Zr2VFe3 (R-3m)

The starting structure is a guess, made by putting other elements into another crystal's structure, and relaxing or resizing it with learned potentials.

Method
Our DFT code relaxed the cell in r2SCAN, with our DFT code's soft PAW datasets, plane waves to 500 eV, Gaussian smearing of 0.1 eV. A copy was also relaxed with PBEsol (our DFT code), the machine-learned potential MACE-MPA-0 and LDA (Quantum ESPRESSO).

Computing times, on virtual CPUs of a shared AMD EPYC server
Method | k-points | One run
r2SCAN (our DFT code) | 9×9×9 | 1.7 min on 1 CPU
PBEsol (our DFT code) | 9×9×9 | 58 s on 1 CPU
LDA (Quantum ESPRESSO) | 9×9×9 | not given
r2SCAN+rVV10 (our DFT code) | 9×9×9 | 62 s on 1 CPU
MS-PBEl (VASP) | 9×9×9 | not given
HSE06 (VASP) | 8×8×8 | not given
MACE-MPA-0 | n/a | under 1 s on 1 CPU
PBEsol+DMFT (w2dynamics) | 10×10×10 | not given
One run is the wall time to compute the 6-atom cell from scratch, at fixed geometry with those k-points, plus any analysis of its bands, orbitals and charges, which differs between methods. HSE06 (VASP) takes its exact exchange from every second k-point along each axis. DMFT's k-points and times are for primitive cells, which can have fewer atoms, and one run covers its bands and all the iterations of its loop.

r2SCAN tends to overstate a metal's moments. The density of states is a broadened average over interpolated bands, and can be 20% or more from the value at the Fermi level itself. Bulk Zr2VFe3 was computed with parallel spins. At its relaxed geometry under PBEsol, one antiparallel start ends within 15 meV per magnetic atom, so the true order is left open. That test may not hold for r2SCAN, which finds much larger moments.

Structure
Trigonal, R-3m (No. 166, hexagonal axes), with a = 5.096 Å, c = 12.299 Å
V 3a (0, 0, 0)
Fe 9d (0, 1/2, 1/2)
Zr 6c (0, 0, 0.3752)

Stability
At 0 K, r2SCAN finds no imaginary vibration at the zone centre.

Properties
Property | Method and value
Formation energy (eV/atom) | PBEsol gives −0.299, MACE-MPA-0 gives −0.272
Spin moment per atom (μB) | PBEsol gives 0.31, LDA gives 0.18
Volume per atom (Å³) | PBEsol gives 14.00, MACE-MPA-0 gives 15.01
Bulk modulus (GPa) | PBEsol gives 178, MACE-MPA-0 gives 166
Density of states at E_F (states/eV per atom) | PBEsol gives 0.99, LDA gives 1.04
Shear modulus (GPa) | PBEsol gives 59, MACE-MPA-0 gives 55

OFR2 in the program VASP has no result, as it failed a test of convergence. The hybrid HSE06 in our DFT code has no result, as its electronic state failed the program's own checks. Dynamical mean-field theory (PBEsol+DMFT in w2dynamics; U = 6.6 eV and J = 0.82 eV on Fe d; U = 4.9 eV and J = 0.64 eV on V d) describes the paramagnet at 600 K. Such results depend on U and J. The paramagnet is a Fermi liquid. It has a mass enhancement of 1.9 and unscreened d moments of up to 0.8 μB.